Relaxed structures: CoAl(110) on ZrN(110) (rock salt structure)

The metal film is strained to fit the substrate, and the learned potential PET-MAD placed it. DFT then relaxed the substrate's upper half and the film's two nearest planes, with the rest of the film rigid.

The interface (16 Al, 16 Co, 18 N and 18 Zr atoms), relaxed in r2SCAN+rVV10:
68
Lattice="3.2365 4.5771 0 -6.4731 4.5771 0 0 0 27.2623" pbc="T T F"
Zr -1.617 2.29 5.529
Zr 1.619 2.29 5.529
N -4.854 4.578 5.5
N -1.617 4.578 5.5
N 1.619 4.578 5.5
Zr -1.617 6.867 5.529
Zr 0.001 0.001 6.931
Zr -3.235 4.578 6.931
Zr 0.001 4.578 6.931
N -3.236 2.29 6.994
N 0.001 2.29 6.994
N -3.236 6.867 6.994
Zr -1.618 2.289 8.634
Zr 1.618 2.289 8.634
N -4.855 4.577 8.634
N -1.618 4.577 8.634
N 1.618 4.577 8.634
Zr -1.618 6.866 8.634
N -0.001 2.288 10.261
Zr -6.462 4.579 10.277
Zr -3.237 4.577 10.294
Zr -0.012 4.575 10.277
N -3.233 6.867 10.257
N -0.004 6.864 10.258
Zr -1.61 2.294 11.919
Zr 1.608 2.283 11.918
N -4.884 4.576 11.892
N -1.59 4.579 11.892
N 1.618 4.577 11.875
Zr -1.62 6.866 11.939
N 0 2.289 13.322
N -3.211 2.312 13.424
Zr -3.237 4.577 13.418
N -3.264 6.843 13.423
Zr -0.017 4.642 13.486
Zr -3.22 9.089 13.486
Al 0.001 2.29 15.338
Co -2.528 2.266 15.444
Co -3.943 6.893 15.445
Al -1.617 6.869 15.654
Co -0.877 4.536 15.815
Co -5.594 4.623 15.814
Al 1.619 4.58 15.831
Al -3.235 4.58 16.03
Co -0.788 1.164 17.73
Al -1.624 3.39 17.739
Co 0.792 3.419 17.73
Al 0.013 5.735 17.702
Al -4.846 5.77 17.739
Al -3.246 8.002 17.702
Co -4.066 3.412 17.821
Co -2.403 5.748 17.821
Co -2.426 2.292 19.748
Al 0.002 2.292 19.748
Co -5.662 4.58 19.748
Al -3.235 4.58 19.748
Co -0.807 4.58 19.748
Al 1.62 4.58 19.748
Co -4.044 6.869 19.748
Al -1.616 6.869 19.748
Co -0.807 1.147 21.74
Co -4.044 3.436 21.74
Al -1.616 3.436 21.74
Co 0.811 3.436 21.74
Al -4.853 5.724 21.74
Co -2.426 5.724 21.74
Al 0.002 5.725 21.74
Al -3.235 8.013 21.74

The substrate's slab alone (18 N and 18 Zr atoms), relaxed in r2SCAN+rVV10:
36
Lattice="3.2365 4.5771 0 -6.4731 4.5771 0 0 0 27.2623" pbc="T T F"
Zr -1.617 2.29 5.529
Zr 1.619 2.29 5.529
N -4.854 4.578 5.5
N -1.617 4.578 5.5
N 1.619 4.578 5.5
Zr -1.617 6.867 5.529
Zr 0.001 0.001 6.931
Zr -3.235 4.578 6.931
Zr 0.001 4.578 6.931
N -3.236 2.29 6.994
N 0.001 2.29 6.994
N -3.236 6.867 6.994
Zr -1.618 2.289 8.634
Zr 1.618 2.289 8.634
N -4.855 4.577 8.634
N -1.618 4.577 8.634
N 1.618 4.577 8.634
Zr -1.618 6.866 8.634
N -3.236 2.289 10.249
N 0.001 2.289 10.249
N -3.236 6.866 10.249
Zr 0.001 0 10.292
Zr -3.236 4.577 10.292
Zr 0.001 4.577 10.292
N -4.855 4.577 11.918
N -1.618 4.577 11.918
N 1.618 4.577 11.918
Zr -1.618 2.288 11.965
Zr 1.618 2.288 11.965
Zr -1.618 6.865 11.965
Zr 0 0 13.375
N -3.236 2.289 13.401
N 0 2.289 13.401
Zr -3.236 4.577 13.375
Zr 0 4.577 13.375
N -3.236 6.866 13.401

The strained film alone (16 Al and 16 Co atoms), relaxed in r2SCAN+rVV10:
32
Lattice="3.2365 4.5771 0 -6.4731 4.5771 0 0 0 27.2623" pbc="T T F"
Al -1.057 1.05 15.331
Al -4.293 3.339 15.331
Al 0.562 3.339 15.331
Al -2.675 5.627 15.331
Co -1.865 3.336 15.499
Co -5.101 5.624 15.499
Co -0.247 5.624 15.499
Co -3.483 7.913 15.499
Al -2.675 2.192 17.402
Co -0.248 2.191 17.443
Al -5.912 4.48 17.402
Co -3.484 4.48 17.443
Al -1.057 4.48 17.402
Co 1.37 4.48 17.443
Al -4.294 6.769 17.402
Co -1.866 6.768 17.443
Al -1.057 1.047 19.404
Al -4.293 3.335 19.404
Co -1.866 3.335 19.404
Al 0.561 3.335 19.404
Co -5.102 5.624 19.404
Al -2.675 5.624 19.404
Co -0.248 5.624 19.404
Co -3.484 7.912 19.404
Al -2.675 2.191 21.396
Co -0.248 2.191 21.396
Al -5.912 4.48 21.396
Co -3.484 4.48 21.396
Al -1.057 4.48 21.396
Co 1.371 4.48 21.396
Al -4.293 6.768 21.396
Co -1.866 6.768 21.396
